Relaxed surfaces of RhCu2SiS4 (I-42m)

Miller indices refer to the conventional cell with roughly a = 5.3 Å, c = 10.5 Å. A slab's termination, or an adsorbate's site, needn't be the most stable one. Unless it was free, the lattice is the bulk crystal's, which may come from another functional.

A (001) slab with H added as an adsorbate (8 Cu, 1 H, 4 Rh, 16 S and 4 Si atoms, net moment 1.1 μB), relaxed in r2SCAN with the first 22 atoms held:
33
Lattice="5.2731 0 0 0 10.5221 0 0 0 24.6646" pbc="T T F"
Cu 5.268 2.66 7.041
Cu 5.268 7.921 7.041
S 3.66 1.307 7.164
S 1.61 4.004 7.155
S 3.66 6.568 7.164
S 1.61 9.265 7.155
Rh 0.005 0.025 8.429
Rh 0.005 5.286 8.429
Si 2.633 2.658 8.48
Si 2.633 7.919 8.48
S 1.412 1.439 9.791
S 3.857 3.883 9.783
S 1.412 6.7 9.791
S 3.857 9.144 9.783
Cu 2.638 0.029 11.088
Cu 0.001 2.666 11.076
Cu 2.638 5.29 11.088
Cu 0.001 7.927 11.076
S 4.048 1.256 12.374
S 1.22 4.073 12.382
S 4.048 6.517 12.374
S 1.22 9.334 12.382
Si 5.244 0 13.674
Si 0.021 5.307 13.654
Rh 2.631 7.904 13.717
Rh 2.717 2.578 13.928
S 0.928 1.338 15.03
H 3.508 1.676 14.951
S 4.28 4.016 15.021
S 1.019 6.667 14.986
S 4.189 9.189 14.991
Cu 2.647 5.338 15.113
Cu 2.661 0.121 15.157

A (001) slab with H added as an adsorbate (8 Cu, 1 H, 4 Rh, 16 S and 4 Si atoms, net moment 1 μB), relaxed in r2SCAN with the first 22 atoms held:
33
Lattice="5.2731 0 0 0 10.5221 0 0 0 24.6646" pbc="T T F"
Cu 5.268 2.66 7.041
Cu 5.268 7.921 7.041
S 3.66 1.307 7.164
S 1.61 4.004 7.155
S 3.66 6.568 7.164
S 1.61 9.265 7.155
Rh 0.005 0.025 8.429
Rh 0.005 5.286 8.429
Si 2.633 2.658 8.48
Si 2.633 7.919 8.48
S 1.412 1.439 9.791
S 3.857 3.883 9.783
S 1.412 6.7 9.791
S 3.857 9.144 9.783
Cu 2.638 0.029 11.088
Cu 0.001 2.666 11.076
Cu 2.638 5.29 11.088
Cu 0.001 7.927 11.076
S 4.048 1.256 12.374
S 1.22 4.073 12.382
S 4.048 6.517 12.374
S 1.22 9.334 12.382
Si 5.153 5.197 13.634
Rh 2.573 2.564 13.725
Rh 2.602 7.843 13.734
Si 5.235 10.515 13.68
S 0.962 1.34 15.03
S 4.153 3.901 15.004
S 0.931 6.617 15.035
S 4.188 9.169 14.971
Cu 2.601 0.022 15.093
Cu 2.607 5.336 15.098
H 0.109 6.275 16.082

A (001) slab (8 Cu, 4 Rh, 16 S and 4 Si atoms), relaxed in r2SCAN with the first 22 atoms held:
32
Lattice="5.2731 0 0 0 10.5221 0 0 0 24.6646" pbc="T T F"
Cu 5.268 2.66 7.041
Cu 5.268 7.921 7.041
S 3.66 1.307 7.164
S 1.61 4.004 7.155
S 3.66 6.568 7.164
S 1.61 9.265 7.155
Rh 0.005 0.025 8.429
Rh 0.005 5.286 8.429
Si 2.633 2.658 8.48
Si 2.633 7.919 8.48
S 1.412 1.439 9.791
S 3.857 3.883 9.783
S 1.412 6.7 9.791
S 3.857 9.144 9.783
Cu 2.638 0.029 11.088
Cu 0.001 2.666 11.076
Cu 2.638 5.29 11.088
Cu 0.001 7.927 11.076
S 4.048 1.256 12.374
S 1.22 4.073 12.382
S 4.048 6.517 12.374
S 1.22 9.334 12.382
Si 5.271 0.038 13.686
Rh 2.644 2.672 13.736
Si 5.27 5.299 13.686
Rh 2.644 7.933 13.737
S 1.025 1.389 15.002
S 4.249 3.953 15.013
S 1.025 6.649 15.002
S 4.25 9.215 15.014
Cu 2.633 0.036 15.122
Cu 2.633 5.296 15.12
